Relaxed point defects in CuGaSi2O6 (C2/c)

Each is one defect in a periodic cell, named by the atoms that it adds and removes. Nearby atoms may have rearranged, and its site needn't be the most stable one. Unless it was free, the lattice is the bulk crystal's, which may come from another functional.

Cu in place of one O atom (Cu9Ga8O47Si16, charge -2, atomic moments summing to 0.6 μB), loosely relaxed in r2SCAN:
80
Lattice="-10.6826 0 0.0055 0.1194 5.5106 9.1738 -0.1194 5.5106 -9.1738" pbc="T T T"
Si -8.417 5.927 -8.225
O -8.535 5.087 -6.795
O -4.669 5.656 -6.748
O -0.377 4.163 -6.634
Cu -2.063 4.15 -5.805
Si -9.672 4.515 -5.795
Si -5.139 4.604 -5.612
O -9.033 3.2 -5.119
O -3.734 4.059 -4.953
O -10.071 5.618 -4.677
O -6.081 5.332 -4.5
O -1.709 6.88 -4.49
O -7.316 7.634 -3.832
Si -0.347 6.453 -3.668
Cu -3.387 6.77 -3.656
Ga -3.351 3.017 -3.439
Si -6.474 6.373 -3.311
Ga -8.742 8.631 -3.271
O -10.282 7.731 -3.076
O -4.758 1.992 -2.988
O -5.011 6.842 -2.72
O -0.858 5.513 -2.463
O -3.293 4.458 -2.217
O -7.325 5.613 -2.154
O -8.416 9.744 -1.832
O -8.858 3.488 -1.658
O -3.123 8.859 -1.724
Si -1.841 4.71 -1.46
Ga -4.609 7.958 -1.288
O -1.297 3.267 -1.164
Cu -4.861 4.2 -1.237
Si -6.908 10.018 -1.245
Si -2.373 10.119 -1.065
Si -7.853 4.562 -1.024
O -6.218 8.62 -0.872
Ga -10.301 2.675 -0.637
O -0.921 9.67 -0.464
O -6.488 3.874 -0.399
O -2.065 5.625 -0.145
O -3.316 10.719 0.124
O -6.949 10.91 0.105
O -8.596 5.359 0.194
O -4.305 6.938 0.241
O -4.501 2.053 0.659
O -9.716 7.68 0.677
Cu -0.285 1.059 0.998
Si -2.914 6.443 0.961
Ga -0.542 8.599 0.995
Ga -6.131 2.76 1.086
Cu -5.954 6.925 1.135
Si -3.647 0.827 1.246
Si -8.978 6.433 1.342
O -7.731 1.915 1.447
O -2.041 7.675 1.492
Cu -9.607 2.935 1.596
O -2.184 1.323 1.844
O -7.573 6.879 2.074
O -3.387 5.468 2.164
O -5.683 4.029 2.448
O -9.915 5.813 2.526
O -5.839 8.858 2.995
O -0.319 3.492 3.089
Ga -1.878 2.528 3.239
Si -4.309 4.591 3.175
Cu -7.352 4.141 3.332
Ga -7.325 7.989 3.562
O -3.411 3.374 3.714
Si -10.258 4.786 3.736
O -8.858 4.308 4.447
O -4.81 5.555 4.384
O -0.506 5.469 4.843
O -6.967 6.945 5.071
O -1.657 7.75 5.326
Si -5.549 6.315 5.618
Si -0.92 6.503 6.036
Cu -8.55 7.166 6.148
O -5.89 5.248 6.784
O -10.27 6.828 6.926
O -1.998 5.748 6.993
Cu -9.707 5.329 8.564

Cu in place of one Si atom (Cu9Ga8O48Si15, charge -2, atomic moments summing to 1 μB), loosely relaxed in r2SCAN:
80
Lattice="-10.6826 0 0.0055 0.1194 5.5106 9.1738 -0.1194 5.5106 -9.1738" pbc="T T T"
Cu -8.175 6.254 -7.087
O -4.745 5.609 -6.76
O -0.462 4.029 -6.647
O -8.514 4.513 -6.628
Cu -2.126 4.068 -5.818
Si -9.828 4.29 -5.698
Si -5.125 4.627 -5.534
O -9.314 2.96 -4.921
O -3.706 4.148 -4.845
O -10.207 5.563 -4.757
O -5.962 5.433 -4.397
O -1.777 6.946 -4.272
O -7.228 7.688 -3.833
Si -0.35 6.402 -3.637
Ga -3.392 2.963 -3.429
Cu -3.39 6.91 -3.327
Ga -8.707 8.628 -3.347
Si -6.423 6.446 -3.226
O -10.184 7.631 -3.071
O -4.906 2.111 -2.953
O -0.75 5.352 -2.476
O -5.057 6.957 -2.463
O -7.354 5.662 -2.151
O -3.04 4.128 -2
O -8.308 9.765 -1.933
O -8.766 3.444 -1.636
O -3.148 8.835 -1.527
Si -1.654 4.692 -1.31
Cu -4.687 4.088 -1.131
Si -7.78 4.554 -1.046
Ga -4.736 8.123 -1.012
Si -2.318 10.109 -1.003
Ga -10.119 2.454 -0.905
O -7.022 0.748 -0.686
O -0.876 3.518 -0.57
O -6.075 9.243 -0.64
O -6.413 3.816 -0.538
O -0.86 9.665 -0.432
O -2.101 5.863 -0.291
O -8.49 5.284 0.21
O -3.188 10.805 0.188
O -9.834 1.158 0.348
Ga -6.387 2.143 0.348
O -4.438 6.939 0.392
O -9.886 7.484 0.547
O -4.581 2.001 0.612
Si -2.954 6.487 0.937
Ga -0.595 8.515 0.97
Si -3.717 0.844 1.295
Cu -0.706 1.209 1.265
Si -9.026 6.365 1.288
Cu -5.968 6.296 1.415
O -2.163 7.76 1.502
O -7.53 2.424 1.731
O -7.708 6.999 1.998
O -2.384 1.429 2.058
O -3.174 5.358 2.07
O -5.656 4.496 2.4
O -9.936 5.622 2.41
O -0.475 3.384 3.072
Cu -7.269 3.759 3.069
O -5.814 8.866 3.146
Si -4.259 4.78 3.154
Ga -7.513 8.25 3.372
Ga -2.047 2.603 3.475
Si -10.283 4.611 3.62
O -3.553 3.512 3.868
O -8.848 4.087 4.237
O -4.533 5.981 4.227
O -0.446 5.361 4.78
O -6.991 7.015 4.818
O -1.755 7.626 5.264
Si -5.563 6.471 5.386
Cu -8.611 7.052 5.826
Si -0.949 6.398 5.916
O -5.874 5.163 6.307
O -10.305 6.902 6.718
O -1.941 5.653 6.967
Si -6.707 4.882 7.689
Cu -9.484 5.088 8.419

Ga in place of one Cu atom (Cu7Ga9O48Si16, charge +2), loosely relaxed in r2SCAN:
80
Lattice="-10.6826 0 0.0055 0.1194 5.5106 9.1738 -0.1194 5.5106 -9.1738" pbc="T T T"
O -3.335 5.432 -9.037
O -8.891 5.438 -7.013
O -0.446 4.145 -6.605
O -4.493 5.781 -6.645
Si -9.721 4.605 -5.894
Cu -2.062 4.156 -5.717
Si -5.047 4.68 -5.568
O -8.883 3.352 -5.379
O -3.681 4.143 -4.822
O -10.111 5.607 -4.682
O -5.971 5.39 -4.448
O -1.734 6.792 -4.201
O -7.169 7.678 -3.903
Ga -3.376 2.922 -3.454
Si -0.299 6.288 -3.52
Ga -8.723 8.433 -3.431
Si -6.408 6.412 -3.278
Cu -3.374 6.758 -3.289
O -4.933 2.172 -2.977
O -10.22 7.561 -2.928
O -5.042 6.877 -2.485
O -0.665 5.195 -2.363
O -7.384 5.698 -2.192
O -8.429 9.657 -2.064
O -2.977 3.979 -1.936
O -8.486 3.355 -1.669
O -3.228 8.86 -1.499
Ga -9.946 2.43 -1.32
Si -7.064 10.191 -1.31
Cu -4.677 4.153 -1.167
Si -1.647 4.584 -1.241
Cu -10.05 9.665 -1.169
Si -7.736 4.635 -1.034
Ga -4.774 8.053 -1.042
Si -2.387 10.111 -0.983
O -6.257 8.992 -0.621
O -0.792 3.308 -0.532
O -6.333 4.181 -0.305
O -0.981 9.647 -0.28
O -7.614 0.269 -0.233
O -2.002 5.59 -0.054
O -8.701 5.283 0.099
O -4.346 6.814 0.315
O -9.841 1.597 0.427
O -4.464 2.193 0.716
O -9.827 7.625 0.689
Si -8.358 0.959 1.018
Si -2.947 6.365 1.042
Ga -0.655 2.453 1.141
Ga -5.992 3.054 1.149
Ga -0.65 8.491 1.147
Cu -5.989 6.648 1.156
Si -3.629 0.957 1.277
Si -9.035 6.364 1.259
O -7.521 2.193 1.58
O -2.153 7.623 1.615
O -2.146 1.594 1.868
O -7.636 6.81 1.991
O -3.278 5.286 2.205
O -9.987 5.592 2.353
O -5.65 4.189 2.597
O -0.515 3.308 2.816
O -5.737 8.995 2.914
Si -4.249 4.637 3.332
Ga -7.215 8.055 3.346
Cu -7.304 4.157 3.462
Si -10.341 4.582 3.536
Ga -2.042 2.43 3.613
O -3.504 3.352 3.963
O -9.007 3.977 4.224
O -4.601 5.697 4.493
O -0.643 5.188 4.654
O -6.945 6.88 4.788
O -1.764 7.554 5.22
Si -5.576 6.415 5.578
Cu -8.614 6.749 5.59
Si -1.007 6.282 5.812
O -10.255 6.784 6.5
O -6.018 5.395 6.748
O -1.882 5.603 6.978

Ga in place of one Cu atom (Cu7Ga9O48Si16, charge +1, atomic moments summing to 0.8 μB), relaxed in r2SCAN:
80
Lattice="-10.6826 0 0.0055 0.1194 5.5106 9.1738 -0.1194 5.5106 -9.1738" pbc="T T T"
O -8.851 5.397 -7.067
O -4.709 5.752 -6.69
O -0.452 4.161 -6.616
Si -9.717 4.633 -5.928
Cu -2.087 4.213 -5.753
Si -5.132 4.657 -5.57
O -8.92 3.364 -5.374
O -3.721 4.16 -4.876
O -10.09 5.664 -4.734
O -6.033 5.342 -4.408
O -1.744 6.788 -4.183
O -7.171 7.685 -3.901
Si -0.284 6.33 -3.558
Ga -3.402 2.968 -3.478
Ga -8.706 8.478 -3.41
Si -6.425 6.416 -3.266
Cu -3.377 6.688 -3.302
O -4.937 2.179 -2.98
O -10.211 7.603 -2.957
O -5.035 6.86 -2.507
O -0.631 5.243 -2.403
O -7.389 5.768 -2.131
O -2.997 4.086 -2.015
O -8.381 9.672 -2.014
O -8.443 3.391 -1.73
O -3.187 8.873 -1.502
Ga -9.904 2.454 -1.349
Si -1.612 4.581 -1.307
Si -6.974 10.168 -1.309
Cu -4.669 4.208 -1.173
Ga -4.706 8.017 -1.066
Cu -10.014 9.726 -1.132
Si -7.732 4.646 -1.024
Si -2.386 10.141 -0.95
O -0.777 3.284 -0.719
O -6.195 8.935 -0.654
O -6.323 4.194 -0.3
O -0.967 9.667 -0.272
O -7.396 0.243 -0.19
O -1.984 5.573 -0.099
O -8.708 5.249 0.126
O -3.249 10.905 0.191
O -9.705 1.484 0.256
O -4.335 6.783 0.305
O -4.473 2.184 0.707
O -9.838 7.593 0.711
Si -8.294 0.933 0.966
Si -2.92 6.325 1.011
Ga -0.65 2.359 1.148
Ga -5.993 3.046 1.148
Ga -0.651 8.491 1.145
Cu -5.992 6.648 1.156
Si -3.69 0.933 1.329
Si -9.066 6.322 1.289
O -7.512 2.185 1.59
O -2.146 7.595 1.588
O -2.281 1.481 2.046
O -7.653 6.779 2.002
O -3.273 5.252 2.174
O -10.009 5.569 2.393
O -5.661 4.199 2.592
O -0.532 3.282 3.011
O -5.792 8.933 2.951
Si -4.254 4.648 3.32
Ga -7.28 8.018 3.37
Cu -7.315 4.206 3.462
Si -10.379 4.58 3.604
Ga -2.087 2.453 3.651
O -3.547 3.392 4.028
O -8.989 4.084 4.299
O -4.602 5.769 4.427
O -0.677 5.241 4.695
O -6.957 6.861 4.812
O -1.779 7.6 5.249
Si -5.563 6.418 5.563
Cu -8.616 6.69 5.605
Si -1.023 6.329 5.85
O -10.248 6.787 6.486
O -5.949 5.342 6.706
O -1.9 5.663 7.03

Si in place of one O atom (Cu8Ga8O47Si17, charge -1, atomic moments summing to 0.7 μB), loosely relaxed in r2SCAN:
80
Lattice="-10.6826 0 0.0055 0.1194 5.5106 9.1738 -0.1194 5.5106 -9.1738" pbc="T T T"
O -7.151 5.516 -9.037
Cu -0.814 5.997 -8.287
Si -7.996 6.169 -7.771
O -4.714 5.605 -6.826
O -8.467 4.973 -6.749
O -0.363 4.117 -6.556
Cu -2.055 4.23 -5.724
Si -9.648 4.481 -5.739
Si -5.154 4.689 -5.579
O -9.025 3.145 -5.083
O -3.735 4.229 -4.876
O -10.026 5.621 -4.652
O -6.095 5.472 -4.503
O -1.65 6.927 -4.543
Si -0.347 6.439 -3.667
Cu -3.318 6.94 -3.677
O -7.31 7.754 -3.708
Ga -3.447 3.063 -3.447
Si -6.412 6.497 -3.282
Ga -8.811 8.658 -3.211
O -4.906 2.106 -3.003
O -10.286 7.67 -2.967
O -4.936 6.986 -2.758
O -0.957 5.464 -2.539
O -3.301 4.319 -2.065
O -7.086 5.738 -2.017
O -8.776 3.775 -1.943
O -8.446 9.826 -1.784
O -3.141 8.87 -1.7
Si -1.83 4.695 -1.419
Ga -10.096 2.719 -1.198
Ga -4.636 7.994 -1.238
Si -6.925 10.095 -1.186
O -1.128 3.33 -1.051
Cu -4.897 4.062 -1.135
Si -7.798 4.655 -1.042
Si -2.472 10.169 -1.05
O -6.226 8.71 -0.789
O -6.571 3.82 -0.3
O -1.169 9.764 -0.152
O -2.06 5.666 -0.146
O -3.535 10.889 -0.048
O -8.606 5.397 0.155
O -4.321 6.917 0.252
O -4.429 2.243 0.714
O -9.795 7.683 0.664
Si -9.691 1.855 0.887
Si -2.939 6.413 0.987
Cu -5.967 6.921 1.122
Ga -0.621 8.526 1.109
Si -3.753 0.874 1.204
Ga -6.01 2.944 1.259
Si -8.998 6.455 1.305
O -2.108 7.63 1.604
O -2.275 1.217 1.835
O -7.598 6.964 2.002
O -6.87 1.658 2.178
O -3.384 5.413 2.17
O -9.867 5.773 2.49
O -5.716 4.242 2.582
O -0.467 3.528 2.858
Ga -1.895 2.484 3.137
O -5.8 8.876 3.112
Si -4.258 4.605 3.265
Cu -7.348 4.175 3.508
Ga -7.308 7.996 3.529
Si -10.356 4.702 3.601
O -3.455 3.276 3.661
O -9.004 4.172 4.393
O -4.587 5.535 4.551
O -0.645 5.403 4.682
O -6.939 6.748 4.891
O -1.834 7.698 5.249
Si -5.532 6.31 5.624
Cu -8.599 6.818 5.776
Si -1.012 6.46 5.854
O -10.288 6.956 6.529
O -5.918 5.316 6.839
O -1.896 5.7 6.981
Cu -9.538 5.546 8.516

Si in place of one Cu atom (Cu7Ga8O48Si17, charge +1), loosely relaxed in r2SCAN:
80
Lattice="-10.6826 0 0.0055 0.1194 5.5106 9.1738 -0.1194 5.5106 -9.1738" pbc="T T T"
O -3.287 5.476 -8.946
O -8.88 5.362 -7.104
O -0.485 4.129 -6.592
O -4.551 5.824 -6.621
Si -9.727 4.613 -5.954
Cu -2.097 4.145 -5.68
Si -5.105 4.703 -5.57
O -8.908 3.352 -5.405
O -3.735 4.223 -4.773
O -10.095 5.613 -4.723
O -6.107 5.389 -4.502
O -1.693 6.806 -4.195
O -7.199 7.719 -3.853
Si -0.272 6.232 -3.514
Ga -3.451 2.937 -3.436
Cu -3.349 6.512 -3.39
Si -6.446 6.416 -3.296
Ga -8.767 8.445 -3.302
O -5.008 2.189 -2.964
O -10.186 7.448 -2.827
O -4.991 6.768 -2.602
O -0.698 5.107 -2.406
O -7.385 5.741 -2.165
O -8.388 9.733 -2.019
O -2.974 3.914 -1.897
O -8.611 3.46 -1.715
O -3.207 8.957 -1.524
Si -6.926 10.077 -1.338
Ga -9.966 2.389 -1.232
Si -1.606 4.486 -1.208
Ga -4.646 7.95 -1.188
Cu -4.688 4.094 -1.14
Cu -10 9.93 -1.091
Si -7.786 4.653 -1.041
O -6.231 8.712 -0.882
Si -2.372 10.187 -0.947
O -0.784 3.254 -0.441
O -6.379 4.155 -0.342
O -0.979 9.658 -0.28
O -9.462 0.994 -0.204
O -1.985 5.572 -0.089
O -7.094 11.005 -0.021
O -8.695 5.3 0.138
O -4.322 6.775 0.236
O -4.539 2.199 0.689
Si -8.236 0.765 0.836
O -9.833 7.616 0.755
Si -2.942 6.32 1.002
Ga -6.094 3.023 1.116
Cu -5.978 6.697 1.089
Ga -0.666 8.491 1.133
Si -3.676 1.019 1.314
Si -9.029 6.36 1.309
O -7.618 2.128 1.437
Si -0.641 2.256 1.511
O -2.161 7.582 1.592
O -2.288 1.779 1.986
O -7.604 6.825 1.982
O -3.369 5.243 2.144
O -9.938 5.592 2.445
O -5.742 4.121 2.601
O -0.704 3.418 2.904
O -5.734 8.984 2.903
Si -4.36 4.68 3.3
Ga -7.232 8.066 3.338
Cu -7.378 4.001 3.503
Si -10.381 4.594 3.61
Ga -2.177 2.558 3.787
O -3.634 3.483 4.109
O -9.091 3.885 4.282
O -4.727 5.841 4.352
O -0.673 5.203 4.733
O -7.024 6.934 4.828
O -1.955 7.495 5.084
Si -5.641 6.439 5.558
Cu -8.722 6.937 5.556
Si -1.081 6.366 5.805
O -10.383 7.028 6.382
O -5.949 5.327 6.683
O -1.894 5.728 7.046
